Relaxed structures: Fm-3m TiC(100) on P-4m2 CdZnTe2(112) [zincblende (110)]

6 cells of TiC(100) on 1 of CdZnTe2(112), with [011] along [1-10]; the film is strained by +2.4% and −2.5% in the plane and +0.2% along its normal. The learned potential PET-MAD placed the film on the substrate, for up to three pairs of terminations. DFT then relaxed up to 6 Å on each side of the interface, with the rest of the substrate held and the rest of the film rigid, and the same atoms of each slab alone.

The interface (36 C, 10 Cd, 20 Te, 36 Ti and 10 Zn atoms), relaxed in r2SCAN+rVV10:
112
Lattice="6.2657 0 0 0 8.9427 0 0 0 48" pbc="T T F"
Te 1.535 8.486 7.197
Te 1.324 4.248 7.36
Cd 2.679 1.925 8.011
Zn 2.688 6.335 8.049
Zn 0.023 4.149 9.641
Te 4.729 6.304 9.641
Cd 0.087 8.62 9.602
Te 4.747 1.997 9.838
Te 1.564 4.096 11.825
Zn 3.133 1.951 11.939
Cd 3.133 6.423 11.939
Te 1.566 8.753 12.032
Te 4.699 1.897 14.082
Cd 0 4.228 14.175
Zn 0 8.699 14.175
Te 4.699 6.558 14.267
Te 1.566 8.645 16.317
Cd 3.133 2.033 16.41
Zn 3.133 6.504 16.41
Te 1.566 4.362 16.503
Zn 0 4.309 18.645
Te 4.699 6.45 18.552
Cd 0 8.78 18.645
Te 4.699 2.167 18.738
Te 1.566 4.255 20.788
Zn 3.133 2.114 20.88
Cd 3.133 6.585 20.88
Te 1.566 8.915 20.973
Te 4.671 2.05 23.028
Te 4.798 6.676 23.093
Zn 6.257 8.891 23.121
Cd 0.052 4.304 23.179
Zn 3.042 6.607 25.021
Te 1.627 8.797 25.224
Cd 3.174 2.196 25.426
Te 1.587 4.492 25.54
Te 4.602 6.537 27.101
Te 5.121 2.217 27.407
Cd 0.163 8.56 27.591
Zn 0.033 4.685 27.769
C 0.199 5.043 29.853
C 0.202 8.078 29.911
C 3.308 5.053 30.018
Ti 4.83 6.564 29.975
C 3.31 8.066 30.015
Ti 1.762 0.616 30.139
Ti 4.861 0.628 30.065
C 0.23 2.084 30.087
C 3.273 2.087 30.064
Ti 1.76 3.561 30.122
Ti 4.852 3.554 30.057
Ti 1.772 6.563 30.064
C 1.733 6.559 32.135
C 4.888 6.559 32.137
C 1.746 0.589 32.189
C 4.881 0.595 32.165
Ti 0.169 2.092 32.2
Ti 3.321 2.09 32.216
C 1.742 3.589 32.181
C 4.882 3.584 32.164
Ti 0.17 5.075 32.177
Ti 3.321 5.072 32.179
Ti 0.171 8.044 32.178
Ti 3.323 8.049 32.185
Ti 1.744 0.595 34.336
Ti 4.881 0.596 34.345
C 0.179 2.089 34.34
C 3.313 2.09 34.335
Ti 1.744 3.583 34.335
Ti 4.88 3.583 34.344
C 0.179 5.072 34.315
C 3.312 5.075 34.327
Ti 1.745 6.56 34.335
Ti 4.877 6.56 34.334
C 0.179 8.049 34.319
C 3.313 8.044 34.327
C 1.746 0.597 36.501
C 4.879 0.597 36.501
Ti 0.179 2.091 36.492
Ti 3.312 2.091 36.492
C 1.746 3.578 36.501
C 4.879 3.578 36.501
Ti 0.179 5.072 36.492
Ti 3.312 5.072 36.492
C 1.746 6.559 36.501
C 4.879 6.559 36.501
Ti 0.179 8.052 36.492
Ti 3.312 8.052 36.492
Ti 1.746 0.6 38.636
Ti 4.878 0.6 38.636
Ti 1.746 3.581 38.636
Ti 4.878 3.581 38.636
Ti 1.746 6.562 38.636
Ti 4.878 6.562 38.636
C 0.178 2.088 38.654
C 3.311 2.088 38.654
C 0.178 5.069 38.654
C 3.311 5.069 38.654
C 0.178 8.049 38.654
C 3.311 8.049 38.654
Ti 0.179 2.089 40.726
Ti 3.312 2.089 40.726
Ti 0.179 5.07 40.726
Ti 3.312 5.07 40.726
Ti 0.179 8.051 40.726
Ti 3.312 8.051 40.726
C 1.746 0.598 40.828
C 4.878 0.598 40.828
C 1.746 3.579 40.828
C 4.878 3.579 40.828
C 1.746 6.56 40.828
C 4.878 6.56 40.828

The strained slab of Fm-3m TiC(100) alone (36 C and 36 Ti atoms), relaxed in r2SCAN+rVV10:
72
Lattice="6.2657 0 0 0 8.9427 0 0 0 24" pbc="T T F"
C 0.167 2.08 6.578
C 3.3 2.081 6.578
C 0.167 5.061 6.578
C 3.3 5.061 6.578
C 0.167 8.042 6.578
C 3.3 8.042 6.578
Ti 1.734 0.591 6.672
Ti 4.867 0.591 6.672
Ti 1.734 3.571 6.672
Ti 4.867 3.572 6.672
Ti 1.734 6.552 6.672
Ti 4.866 6.553 6.672
C 1.734 0.591 8.75
C 4.867 0.591 8.75
C 1.734 3.571 8.75
C 4.867 3.571 8.75
C 1.734 6.552 8.75
C 4.867 6.552 8.75
Ti 0.167 2.082 8.773
Ti 3.3 2.082 8.773
Ti 0.167 5.062 8.773
Ti 3.3 5.062 8.773
Ti 0.167 8.043 8.773
Ti 3.3 8.043 8.773
Ti 1.734 0.591 10.923
Ti 4.866 0.591 10.923
C 0.167 2.081 10.911
C 3.3 2.081 10.911
Ti 1.734 3.572 10.923
Ti 4.867 3.572 10.923
C 0.167 5.061 10.911
C 3.3 5.061 10.911
Ti 1.734 6.553 10.923
Ti 4.866 6.553 10.923
C 0.167 8.043 10.911
C 3.3 8.043 10.911
C 1.734 0.589 13.086
C 4.867 0.589 13.086
Ti 0.167 2.083 13.078
Ti 3.3 2.083 13.078
C 1.734 3.57 13.086
C 4.867 3.57 13.086
Ti 0.167 5.063 13.078
Ti 3.3 5.063 13.078
C 1.734 6.55 13.086
C 4.867 6.55 13.086
Ti 0.167 8.044 13.078
Ti 3.3 8.044 13.078
Ti 1.734 0.592 15.222
Ti 4.866 0.592 15.222
C 0.166 2.079 15.24
C 3.299 2.079 15.24
Ti 1.734 3.573 15.222
Ti 4.866 3.573 15.222
C 0.166 5.06 15.24
C 3.299 5.06 15.24
Ti 1.734 6.554 15.222
Ti 4.866 6.554 15.222
C 0.166 8.041 15.24
C 3.299 8.041 15.24
Ti 0.167 2.081 17.312
Ti 3.3 2.081 17.312
Ti 0.167 5.062 17.312
Ti 3.3 5.062 17.312
Ti 0.167 8.043 17.312
Ti 3.3 8.043 17.312
C 1.734 0.59 17.413
C 4.866 0.59 17.413
C 1.734 3.571 17.413
C 4.866 3.571 17.413
C 1.734 6.551 17.413
C 4.866 6.551 17.413
